Relaxed structures: amorphous SiO2/HfO2 with an oxide layer of 50% Ti and 50% Y

Each slab has the added oxide between SiO2 below and HfO2 above. Learned potentials melted, quenched and relaxed it. DFT then relaxed only its middle, for up to 12 steps.

A slab (Hf24O110Si24Ti4Y4), relaxed in r2SCAN:
166
Lattice="10.5 0 0 0 10.5 0 0 0 29" pbc="T T F"
O 7.79 6.24 5.204
O 10.41 6.859 5.195
O 4.939 6.402 5.256
O 6.233 4.165 5.429
O 9.533 4.225 5.535
O 2.525 7.428 5.579
O 0.733 9.463 5.566
O 2.498 0.951 5.745
O 7.831 2.153 5.826
Si 6.339 5.727 5.76
Si 9.263 5.832 5.787
O 10.414 1.648 5.851
Si 0.988 7.881 5.915
O 5.089 1.95 5.988
Si 1.001 0.464 6.192
Si 6.422 2.822 6.297
Si 9.294 2.764 6.26
Si 3.802 6.824 6.371
Si 3.625 1.691 6.656
O 2.949 3.075 7.143
O 4.55 7.909 7.336
O 3.467 5.588 7.405
O 6.349 5.993 7.366
O 9.305 6.053 7.411
O 0.857 7.606 7.517
O 0.977 0.293 7.798
O 1.061 4.887 7.754
O 7.126 8.416 7.841
O 3.947 0.714 7.89
O 9.174 3.035 7.884
O 6.599 3.22 7.884
Si 2.572 4.368 8.017
Si 0.24 6.236 8.147
Si 5.906 7.375 8.072
O 9.079 9.995 8.53
O 6.504 0.295 8.634
Si 7.905 3.385 8.861
Si 7.565 9.588 8.86
Si 0.068 10.352 9.045
O 2.959 4.211 9.558
O 5.39 7.308 9.643
O 0.268 6.513 9.736
Si 6.184 1.311 9.84
O 4.9 2.281 9.812
O 7.549 2.183 9.93
O 2.675 7.661 10.007
O 0.552 9.153 10.021
O 0.089 1.121 10.095
O 8.383 4.409 10.073
Si 3.657 3.045 10.385
O 7.646 9.044 10.374
Si 1.114 7.71 10.478
Si 4.159 7.721 10.622
O 2.45 2.17 11.024
O 0.153 3.53 11.09
Si 0.835 2.043 11.155
O 6.109 0.573 11.309
Si 9.085 3.804 11.441
O 4.364 9.132 11.413
O 4.238 3.842 11.699
O 4.118 6.572 11.784
O 6.408 5.364 12.135
O 0.882 7.465 12.057
Si 4.805 5.251 12.309
Si 4.983 10.369 12.26
O 8.653 2.505 12.376
Y 7.953 9.212 12.373
O 8.983 5.014 12.582
O 0.711 1.514 12.704
O 4.017 0.905 12.965
Si 7.587 5.732 13.19
O 8.118 7.242 13.211
O 6.013 9.709 13.41
Y 3.227 2.788 13.613
Y 0.145 6.343 13.629
Ti 9.643 1.596 13.654
O 4.35 4.945 13.82
O 9.056 10.398 13.948
O 1.31 4.354 14.076
O 7.142 5.15 14.628
O 10.021 2.643 15.073
O 10.124 7.83 15.098
Ti 5.893 9.526 15.306
O 4.709 2.834 15.438
Si 0.931 3.443 15.392
O 2.132 2.305 15.491
Hf 5.391 4.7 15.534
O 5.568 7.844 15.47
Ti 9.448 9.282 15.855
O 4.294 10.199 15.961
O 7.48 9.995 16.187
O 0.292 10.319 16.24
O 3.919 5.728 16.422
O 0.789 4.393 16.671
Hf 3.73 1.523 16.803
Y 3.923 7.99 16.958
O 5.956 4.517 17.547
O 9.4 8.773 17.806
O 5.522 1.442 17.96
O 3.033 3.097 18.001
O 1.978 8.543 17.973
O 5.699 9.07 18.031
O 2.323 0.737 18.086
O 9.139 6.132 18.083
Hf 7.142 0.031 18.278
O 9.062 0.758 18.266
O 9.128 3.612 18.313
Hf 3.925 4.893 18.326
Hf 0.528 10.198 18.278
Hf 0.284 4.984 18.508
Hf 7.578 4.938 18.619
O 2.204 5.781 18.739
O 4.526 6.768 18.787
Hf 9.134 7.691 19.512
Hf 2.252 2.145 19.69
Hf 9.132 2.19 19.704
O 7.266 6.632 19.669
Hf 2.051 7.626 19.722
Hf 5.693 8.033 19.743
O 0.477 1.171 19.794
O 7.192 1.33 19.885
Ti 5.455 2.208 19.882
O 0.248 6.534 19.938
O 0.621 3.678 20.041
O 7.509 9.181 19.991
O 4.24 3.864 20.111
O 0.437 9.013 20.066
O 4.012 1.257 20.202
O 7.406 3.805 20.195
O 3.846 8.782 20.239
O 2.209 2.608 21.806
O 5.707 2.607 21.806
O 9.208 2.607 21.808
O 2.206 7.857 21.808
O 5.708 7.857 21.81
O 9.208 7.857 21.81
O 2.212 5.133 22
O 5.708 5.132 22.003
O 9.209 5.13 22.006
O 2.209 10.382 22.003
O 5.711 10.382 22.002
O 9.208 10.381 22.007
Hf 0.46 4.019 22.291
Hf 3.959 4.018 22.291
Hf 7.457 4.019 22.291
Hf 0.459 9.268 22.294
Hf 3.959 9.269 22.291
Hf 7.458 9.268 22.296
Hf 2.21 1.355 23.39
Hf 5.71 1.353 23.39
Hf 9.209 1.353 23.391
Hf 2.21 6.602 23.39
Hf 5.708 6.603 23.392
Hf 9.21 6.603 23.392
O 0.459 0.205 23.817
O 3.96 0.206 23.816
O 7.458 0.206 23.821
O 0.459 2.645 23.761
O 3.959 2.646 23.763
O 7.455 2.645 23.762
O 0.462 5.453 23.816
O 3.96 5.455 23.819
O 7.457 5.456 23.816
O 0.459 7.893 23.765
O 3.955 7.896 23.762
O 7.458 7.895 23.767

A slab (Hf24O110Si24Ti4Y4), relaxed in r2SCAN:
166
Lattice="10.5 0 0 0 10.5 0 0 0 29" pbc="T T F"
O 7.074 5.351 5.235
O 8.519 3.264 5.306
O 4.987 6.878 5.394
O 9.658 9.838 5.426
O 0.181 1.954 5.574
O 0.359 4.674 5.586
O 10.15 7.222 5.597
O 5.812 2.971 5.673
O 3.707 4.437 5.709
O 2.232 6.563 5.664
O 7.643 7.976 5.675
Si 7.146 3.866 5.903
Si 6.57 6.749 5.885
Si 9.993 3.36 5.997
Si 3.713 6.039 6.057
Si 9.18 8.419 6.102
Si 0.029 0.477 6.226
Si 0.732 6.16 6.166
O 3.584 1.677 6.318
Si 4.358 3.107 6.407
O 1.559 10.446 6.434
Si 2.772 0.63 7.276
O 7.267 3.893 7.528
O 6.54 6.491 7.473
O 9.819 3.483 7.608
O 9.779 0.637 7.67
O 3.912 6.239 7.661
O 9.44 8.628 7.721
O 0.684 6.24 7.796
O 3.672 9.899 7.878
O 4.418 3.445 7.977
O 2.139 1.494 8.504
Si 8.556 4.02 8.483
Si 5.299 6.483 8.485
Si 9.726 9.904 8.746
O 8.817 5.601 8.806
Si 10.345 6.013 9.154
Si 4.434 9.498 9.243
O 4.953 7.941 9.263
Si 4.399 4.075 9.485
O 0.668 9.912 9.47
O 5.448 5.326 9.552
O 5.785 10.331 9.632
O 8.459 9.939 9.669
O 8.396 3.16 9.835
Si 1.896 0.412 9.857
O 0.488 4.745 9.954
O 3.026 4.594 10.173
O 10.311 7.256 10.184
O 3.225 9.979 10.249
O 5.077 3.015 10.466
Si 7.145 10.248 10.52
Si 1.668 4.754 11.072
O 1.469 1.11 11.236
O 7.577 1.112 11.267
Si 8.239 2.59 11.331
O 7.08 9.125 11.665
Si 10.461 6.949 11.806
O 1.45 6.182 11.881
Si 5.466 3.027 12.03
O 9.582 2.431 12.194
O 7.098 3.454 12.152
O 1.534 3.578 12.156
O 6.297 6.364 12.179
O 5.174 1.442 12.276
O 9.283 5.885 12.26
O 10.328 8.31 12.625
Ti 0.811 1.981 12.671
Y 5.39 8.219 12.736
O 4.755 3.91 13.13
Ti 7.637 5.83 13.117
Y 8.702 9.517 13.334
O 3.653 9.977 13.334
Si 4.851 0.532 13.536
O 6.141 10.077 13.907
O 0.095 0.445 13.989
O 7.906 7.5 14.04
O 2.056 1.982 14.239
O 6.961 5.21 14.826
O 5.299 7.482 14.753
O 8.169 0.648 14.926
O 4.831 1.52 14.853
O 0.962 4.536 15.054
Y 5.212 3.766 15.208
Y 2.297 10.334 15.174
O 2.892 7.712 15.573
Ti 1.601 2.923 15.699
Ti 9.752 0.81 15.781
Hf 6.36 0.532 15.885
O 10.297 2.463 15.916
Hf 1.765 6.056 15.94
Hf 7.089 7.009 15.871
Si 4.423 8.133 15.981
O 4.383 9.731 16.037
O 3.203 4.091 16.174
O 0.296 9.687 16.244
O 7.419 8.992 16.316
O 6.699 2.6 16.432
O 0.211 7.114 16.443
O 2.058 1.302 16.876
O 5.325 7.403 17.15
Si 0.285 8.481 17.322
O 8.075 5.99 17.362
O 8.881 0.634 17.608
O 6.051 0.091 17.811
O 5.465 4.908 17.818
O 2.34 5.898 17.792
Hf 7.352 3.977 17.87
Hf 3.49 4.176 18.252
O 9.488 8.373 18.319
O 1.546 8.607 18.308
Hf 7.729 9.488 18.275
O 4.277 2.358 18.355
O 9.222 3.508 18.451
O 1.878 3.236 18.925
Hf 2.156 1.331 18.977
Hf 8.914 6.531 19.247
Hf 5.506 6.676 19.201
Hf 9.035 1.772 19.328
O 7.004 2.638 19.289
O 7.187 7.879 19.322
Hf 5.522 1.237 19.358
Hf 2.243 7.087 19.426
O 4.013 7.914 19.446
O 0.322 0.755 19.65
O 0.292 6.068 19.731
O 3.741 0.335 19.845
O 3.809 5.419 19.842
O 7.313 5.366 19.784
O 7.484 0.238 19.87
O 2.06 1.515 21.46
O 5.565 1.512 21.46
O 9.062 1.515 21.463
O 2.059 6.766 21.462
O 5.564 6.762 21.457
O 9.065 6.763 21.457
O 5.563 4.234 21.65
O 2.063 4.236 21.656
O 9.064 4.235 21.659
O 2.062 9.487 21.659
O 5.564 9.484 21.653
O 9.062 9.486 21.654
Hf 0.311 0.102 21.945
Hf 3.813 0.099 21.942
Hf 7.313 0.101 21.944
Hf 7.314 5.349 21.94
Hf 0.313 5.351 21.945
Hf 3.813 5.35 21.941
Hf 2.063 2.763 23.046
Hf 5.563 2.764 23.043
Hf 9.062 2.764 23.049
Hf 2.062 8.014 23.047
Hf 5.563 8.012 23.043
Hf 9.062 8.013 23.043
O 0.312 1.469 23.42
O 3.812 1.467 23.414
O 7.313 1.469 23.419
O 0.31 6.718 23.42
O 3.815 6.716 23.415
O 7.314 6.718 23.413
O 0.313 3.912 23.473
O 3.814 3.909 23.468
O 7.309 3.912 23.47
O 0.31 9.161 23.471
O 3.813 9.158 23.469
O 7.311 9.16 23.47

A slab (Hf24O110Si24Ti4Y4), relaxed in r2SCAN:
166
Lattice="10.5 0 0 0 10.5 0 0 0 29" pbc="T T F"
O 1.726 0.815 5.239
O 8.563 4.352 5.293
O 4.494 1.259 5.438
O 8.873 7.211 5.372
O 9.904 9.843 5.36
O 7.326 1.817 5.563
O 9.898 2.016 5.597
O 2.766 3.223 5.62
O 5.592 3.574 5.844
Si 0.227 0.651 5.901
Si 2.967 1.622 5.931
Si 8.208 5.837 5.948
O 6.58 5.995 5.901
Si 8.563 2.838 5.978
Si 5.797 2.002 6.106
O 1.761 5.754 6.125
Si 9.53 8.482 6.188
Si 2.728 4.519 6.574
Si 5.654 4.928 6.709
O 0.451 7.987 6.742
O 4.114 5.325 6.835
Si 1.43 6.865 7.276
O 8.553 8.902 7.401
O 0.432 0.506 7.517
O 2.876 1.287 7.525
O 8.64 5.703 7.519
O 8.455 3.114 7.592
O 5.712 1.647 7.677
O 2.737 7.598 7.906
O 2.188 3.916 7.989
O 6.353 4.644 8.156
Si 7.969 4.474 8.366
Si 1.719 0.686 8.5
O 0.811 6.047 8.528
O 6.681 10.021 8.819
Si 8.082 9.222 8.898
O 2.563 9.953 8.945
Si 6.004 0.967 9.092
Si 1.69 4.88 9.296
Si 2.612 8.426 9.27
O 7.606 7.711 9.48
O 1.117 1.343 9.841
O 4.59 0.963 9.876
O 8.303 4.951 9.86
O 9.346 9.59 9.868
O 1.174 8.201 9.976
O 7.054 1.668 10.129
O 3.952 8.277 10.152
O 0.905 3.851 10.253
O 2.731 5.593 10.429
Si 8.1 6.496 10.461
Si 10.274 8.521 10.705
O 9.589 7.044 10.906
Si 1.321 2.463 10.971
Si 4.093 1.257 11.396
O 2.885 2.357 11.454
Si 6.94 1.362 11.737
Si 3.868 8.742 11.702
O 7.217 6.275 11.765
O 3.519 10.319 11.924
Si 2.597 6.107 12.01
O 7.072 10.273 12.105
O 5.418 1.812 12.165
O 2.664 7.762 12.208
O 0.045 8.896 12.248
O 0.429 2.354 12.322
O 8.145 2.186 12.406
O 5.248 8.376 12.42
O 1.08 5.761 12.489
Si 9.541 2.035 13.223
Ti 0.273 7.295 13.166
Si 6.319 9.324 13.226
O 3.531 5.711 13.293
Y 7.254 6.237 13.807
O 9.783 0.648 13.927
O 9.42 6.599 14.148
O 7.17 8.333 14.131
O 5.462 10.289 14.179
O 9.592 3.305 14.263
O 3.652 3.061 14.527
Y 1.458 3.292 14.66
O 1.264 7.513 14.671
O 6.599 4.23 14.76
Ti 3.022 6.456 15.036
Ti 8.087 3.565 15.646
Ti 4.818 3.552 15.687
O 1.617 5.253 15.764
Y 10.143 0.264 16.002
O 1.343 1.693 15.987
O 4.137 5.372 16.038
O 3.511 7.899 16.008
Hf 5.253 0.096 16.071
O 8.455 1.782 16.134
Hf 10.323 6.735 16.097
O 5.692 1.93 16.164
O 9.018 5.024 16.251
O 9.617 8.601 16.255
O 3.438 10.48 16.705
O 3.691 3.216 17.279
O 7.081 3.671 17.337
O 6.503 10.274 17.647
O 1.5 6.986 17.678
Hf 2.43 1.616 17.819
Hf 2.715 4.989 17.753
Hf 2.763 8.716 17.756
O 1.269 10.182 17.792
O 1.324 3.467 17.932
O 6.857 6.777 17.868
Hf 7.643 1.76 18.041
O 9.455 6.71 17.956
Y 8.151 8.614 18.068
O 9.173 0.286 18.256
Hf 8.092 5.132 18.407
O 8.995 3.031 18.787
O 4.04 5.884 18.832
O 4.397 8.627 18.855
O 3.856 0.921 19.084
Hf 5.601 6.861 19.446
Hf 0.314 6.885 19.501
Hf 0.207 10.202 19.517
Hf 0.228 3.54 19.581
Hf 5.425 10.357 19.557
O 9.594 8.551 19.704
O 6.797 1.365 19.836
O 1.201 1.597 19.754
O 1.621 5.172 19.827
O 9.586 5.225 19.842
O 1.655 8.62 19.847
O 6.734 8.65 19.947
O 6.833 5.275 19.951
O 0.39 3.365 21.598
O 5.639 3.365 21.604
O 0.388 6.866 21.599
O 5.637 6.867 21.604
O 0.387 10.364 21.599
O 5.636 10.366 21.605
O 2.918 3.366 21.797
O 8.167 3.366 21.801
O 2.916 6.865 21.798
O 8.165 6.869 21.802
O 2.915 10.366 21.798
O 8.164 10.367 21.801
Hf 1.804 1.616 22.082
Hf 7.053 1.617 22.09
Hf 1.805 5.114 22.082
Hf 7.055 5.117 22.088
Hf 1.803 8.615 22.082
Hf 7.051 8.617 22.091
Hf 4.39 3.364 23.188
Hf 9.642 3.366 23.186
Hf 4.388 6.864 23.188
Hf 9.641 6.866 23.185
Hf 4.387 10.365 23.189
Hf 9.64 10.365 23.186
O 0.435 1.617 23.553
O 3.243 1.617 23.611
O 5.684 1.615 23.561
O 8.495 1.617 23.614
O 0.436 5.114 23.553
O 3.244 5.116 23.612
O 5.685 5.115 23.558
O 8.496 5.118 23.613
O 0.435 8.616 23.556
O 3.243 8.616 23.61
O 5.683 8.616 23.563
O 8.496 8.618 23.614

A slab (Hf24O110Si24Ti4Y4), relaxed in r2SCAN:
166
Lattice="10.5 0 0 0 10.5 0 0 0 29" pbc="T T F"
O 9.453 1.031 5.271
O 2.692 1.472 5.283
O 0.976 9.902 5.263
O 3.265 4.152 5.505
O 4.354 6.725 5.529
O 9.105 8.671 5.469
O 3.424 9.337 5.456
O 8.498 3.562 5.652
Si 9.963 10.041 5.782
O 0.69 3.065 5.901
O 5.934 4.643 5.94
Si 2.359 10.477 5.878
Si 2.338 2.895 6.033
O 8.193 6.123 5.996
Si 9.647 2.476 6.065
Si 4.397 5.188 6.144
Si 4.208 8.184 6.276
Si 7.524 4.675 6.38
Si 8.807 7.499 6.602
O 5.645 8.907 6.554
O 9.979 10.101 7.404
O 2.252 0.192 7.51
O 10.143 7.243 7.466
O 9.347 2.107 7.629
O 2.799 2.696 7.59
O 3.351 7.867 7.629
O 3.961 5.355 7.712
O 7.769 8.031 7.709
Si 6.704 9.219 7.739
O 7.481 0.161 7.756
O 7.533 4.379 7.967
Si 9.003 0.622 8.186
Si 2.952 1.328 8.454
Si 3.072 6.487 8.464
O 1.5 6.109 8.597
O 4.458 0.77 8.718
Si 0.131 6.898 8.932
O 5.906 9.166 9.149
O 5.372 4.109 9.542
Si 6.986 4.366 9.496
O 9.431 0.193 9.701
O 0.23 8.294 9.733
O 9.783 5.827 9.787
Si 4.844 10.143 9.844
O 2.222 1.716 9.861
O 3.674 6.25 9.958
O 3.465 9.346 10.201
O 7.709 3.151 10.28
O 7.138 5.768 10.322
Si 4.37 4.903 10.532
O 0.888 3.967 10.639
Si 10.19 9.551 10.599
Si 1.986 2.844 11.019
Si 10.352 5.116 11.136
O 5.371 0.336 11.221
O 3.374 3.771 11.153
O 1.131 10.051 11.329
Si 2.586 9.311 11.551
Si 6.483 6.349 11.716
O 6.315 7.924 11.707
O 9.414 1.825 11.836
Si 8.408 3.03 11.76
O 5.122 5.403 11.884
O 9.358 9.232 11.919
O 9.2 4.432 11.995
O 0.4 6.325 12.06
O 2.486 7.801 12.091
O 1.899 2.25 12.498
O 3.33 10.188 12.696
Si 4.833 0.284 12.77
O 7.295 3.041 12.969
Si 1.569 6.857 13.042
O 7.343 6.072 13.079
Y 0.044 0.755 13.231
Y 7.701 8.657 13.195
O 4.945 1.726 13.503
Y 3.635 3.568 13.547
O 2.228 5.471 13.628
O 5.933 9.974 13.68
O 8.478 0.281 14.053
Ti 7.052 4.639 14.34
O 1.096 7.784 14.309
Hf 7.021 1.456 14.462
O 5.344 4.476 14.598
O 0.025 2.387 14.703
O 1.365 0.184 15.242
O 3.899 9.423 15.263
O 7.242 8.345 15.399
O 7.735 3.047 15.472
O 2.379 3.375 15.456
Ti 2.23 8.928 15.524
Hf 1.769 5.321 15.702
O 7.895 5.554 15.688
O 3.109 6.855 15.718
Ti 5.74 9.37 15.75
Ti 1.146 1.952 15.923
O 6.36 0.48 16.126
O 10.438 5.418 16.322
Hf 8.871 4.083 16.812
Y 8.654 7.357 16.961
O 10.273 2.514 17.225
O 5.117 8.361 17.296
O 1.903 8.719 17.265
Hf 4.132 6.527 17.387
O 2.518 5.215 17.607
O 5.613 5.316 17.762
O 1.896 1.457 18.08
O 7.87 3.209 18.334
O 8.491 5.641 18.262
O 5.082 1.524 18.41
O 7.397 8.516 18.433
O 10.002 8.427 18.559
Hf 0.104 1.663 19.029
O 8.755 0.689 19.095
O 3.544 7.312 19.128
Hf 6.852 1.725 19.236
Hf 6.851 5.093 19.245
Hf 1.761 8.593 19.258
Hf 5.255 8.667 19.277
Hf 3.423 1.499 19.381
Hf 1.988 4.87 19.507
O 3.527 9.886 19.51
O 3.299 3.466 19.732
Hf 8.652 9.251 19.67
O 0.564 3.44 19.87
O 1.096 6.764 19.943
O 0.718 10.36 19.942
O 6.097 3.381 20.044
O 6.069 6.88 19.983
O 6.331 10.284 19.997
O 2.182 1.616 21.57
O 7.433 1.616 21.572
O 2.181 5.11 21.568
O 7.431 5.112 21.573
O 2.18 8.615 21.566
O 7.429 8.614 21.571
O 4.904 1.611 21.76
O 10.154 1.619 21.767
O 4.903 5.108 21.765
O 10.152 5.114 21.764
O 4.902 8.61 21.762
O 10.152 8.615 21.766
Hf 0.766 6.864 22.05
Hf 0.771 3.367 22.054
Hf 6.021 3.36 22.053
Hf 6.017 6.86 22.054
Hf 0.768 10.366 22.052
Hf 6.019 10.361 22.053
Hf 3.436 1.61 23.154
Hf 8.684 1.615 23.157
Hf 3.433 5.108 23.154
Hf 8.684 5.113 23.157
Hf 3.43 8.609 23.151
Hf 8.681 8.613 23.156
O 2.14 3.364 23.53
O 7.39 3.364 23.53
O 2.136 6.865 23.521
O 7.386 6.867 23.528
O 2.138 10.361 23.525
O 7.387 10.364 23.528
O 4.583 3.357 23.579
O 9.832 3.366 23.583
O 4.577 6.858 23.578
O 9.829 6.863 23.579
O 4.58 10.36 23.575
O 9.829 10.365 23.578

A slab (Hf24O110Si24Ti4Y4), relaxed in r2SCAN:
166
Lattice="10.5 0 0 0 10.5 0 0 0 29" pbc="T T F"
O 9.097 1.572 5.25
O 8.231 4.339 5.339
O 7.171 6.848 5.341
O 8.261 9.441 5.396
O 0.413 10.182 5.64
Si 9.341 0.075 5.902
Si 8.939 3.014 6.042
O 5.529 4.785 6.011
Si 7.1 5.345 6.021
Si 7.196 8.347 6.028
O 5.653 8.899 6.046
O 3.192 10.084 5.992
O 5.599 0.946 6.225
O 2.897 3.779 6.464
O 10.487 3.394 6.553
Si 4.717 10.113 6.611
Si 1.708 10.411 6.623
O 1.726 1.472 7.062
O 7.702 2.66 7.066
Si 1.526 3.075 7.127
Si 4.393 4.19 7.069
Si 6.295 1.896 7.363
O 9.164 0.213 7.519
O 7.541 5.536 7.58
O 7.702 8.119 7.558
O 5.116 2.912 7.765
O 10.065 7.777 7.802
O 1.435 9.415 7.88
O 4.487 10.1 8.22
O 4.138 5.215 8.302
O 1.902 6.525 8.322
Si 1.075 7.924 8.418
Si 7.386 6.855 8.524
O 6.744 0.899 8.555
O 1.603 3.578 8.66
Si 8.28 0.438 8.84
Si 2.504 5.083 8.935
O 5.848 6.997 9.023
Si 9.43 8.202 9.289
O 8.94 1.611 9.724
O 8.485 6.946 9.697
O 8.525 9.528 9.681
O 0.435 8.192 9.934
Si 4.264 10.137 9.862
O 2.869 9.379 10.347
O 4.206 1.156 10.423
O 2.416 5.152 10.534
Si 5.723 6.426 10.535
O 5.631 9.531 10.533
O 6.309 4.938 10.623
O 4.271 6.814 11.053
Si 9.259 2.158 11.216
O 0.319 2.544 11.286
O 8.215 3.344 11.587
O 6.689 7.176 11.628
Si 2.932 6.134 11.734
O 5.581 2.92 11.845
Si 2.005 9.011 11.754
Ti 6.78 8.955 11.828
Si 4.309 1.938 11.854
Si 6.763 3.999 11.903
O 1.927 7.388 11.927
O 2.899 2.711 11.999
O 0.499 9.618 12.078
O 9.02 0.956 12.272
Si 1.371 2.658 12.537
O 8.418 9.088 12.824
O 2.942 9.617 12.905
Si 9.707 10.132 12.918
O 4.693 1.013 13.128
O 3.488 5.517 13.083
O 5.748 8.867 13.238
O 0.9 4.026 13.285
O 6.803 4.85 13.293
O 1.256 1.378 13.521
Y 5.209 6.716 13.758
Ti 4.296 10.025 14.1
O 9.828 10.248 14.546
O 3.725 8.006 14.792
O 7.189 6.904 15.002
O 2.822 3.366 15.138
Hf 1.1 4.329 15.189
Y 7.741 8.985 15.194
Hf 1.231 0.479 15.291
Hf 7.559 4.971 15.34
O 6.429 3.284 15.437
O 5.843 9.949 15.436
O 3.272 0.232 15.47
O 1.367 8.949 15.585
O 9.52 4.972 15.746
O 1.611 6.298 15.704
Si 2.417 7.738 15.735
Hf 4.574 3.722 15.799
O 4.813 5.649 15.758
O 0.375 2.427 15.858
O 3.23 7.769 17.239
Y 4.638 9.913 17.216
O 8.633 8.739 17.324
O 6.853 5.196 17.369
O 0.96 0.538 17.574
O 1.292 4.282 17.582
Y 10.292 6.035 17.687
Hf 5.025 6.331 17.739
O 5.992 8.032 17.667
O 3.558 1.404 17.759
Hf 10.449 2.518 17.788
O 4.339 4.05 17.823
O 6.024 1.071 17.923
O 0.588 8.07 18.029
O 9.042 1.065 18.091
Ti 10.039 9.677 18.259
O 9.166 3.906 18.409
Ti 4.828 2.429 18.629
Hf 7.47 8.071 19.117
Hf 7.584 4.743 19.209
O 3.521 6.173 19.15
O 8.703 6.434 19.161
Hf 2.236 7.928 19.171
O 3.391 9.61 19.168
Hf 2.292 0.808 19.257
Hf 7.449 0.811 19.279
Hf 2.43 4.457 19.263
O 1.016 2.575 19.583
O 6.156 6.256 19.643
O 8.808 9.608 19.642
O 6.503 2.791 19.669
O 1.072 6.035 19.663
O 6.28 9.701 19.735
O 0.92 9.764 19.764
O 3.593 2.654 19.913
O 2.159 0.945 21.353
O 7.412 0.953 21.359
O 2.162 4.449 21.354
O 7.412 4.443 21.359
O 2.161 7.947 21.358
O 7.411 7.947 21.358
O 4.884 0.949 21.548
O 10.133 0.947 21.548
O 4.884 4.447 21.552
O 10.134 4.449 21.55
O 4.885 7.947 21.553
O 10.133 7.948 21.552
Hf 0.748 2.698 21.834
Hf 6.001 2.698 21.845
Hf 0.749 6.199 21.84
Hf 5.998 6.196 21.842
Hf 0.749 9.698 21.838
Hf 5.998 9.699 21.84
Hf 3.412 0.946 22.938
Hf 8.664 0.947 22.943
Hf 3.412 4.445 22.941
Hf 8.664 4.446 22.943
Hf 3.413 7.946 22.942
Hf 8.663 7.947 22.942
O 2.118 2.698 23.308
O 7.369 2.7 23.322
O 2.118 6.198 23.315
O 7.369 6.199 23.315
O 2.118 9.701 23.313
O 7.368 9.701 23.313
O 4.559 2.695 23.367
O 9.812 2.696 23.363
O 4.56 6.196 23.366
O 9.81 6.197 23.366
O 4.559 9.697 23.364
O 9.81 9.698 23.366
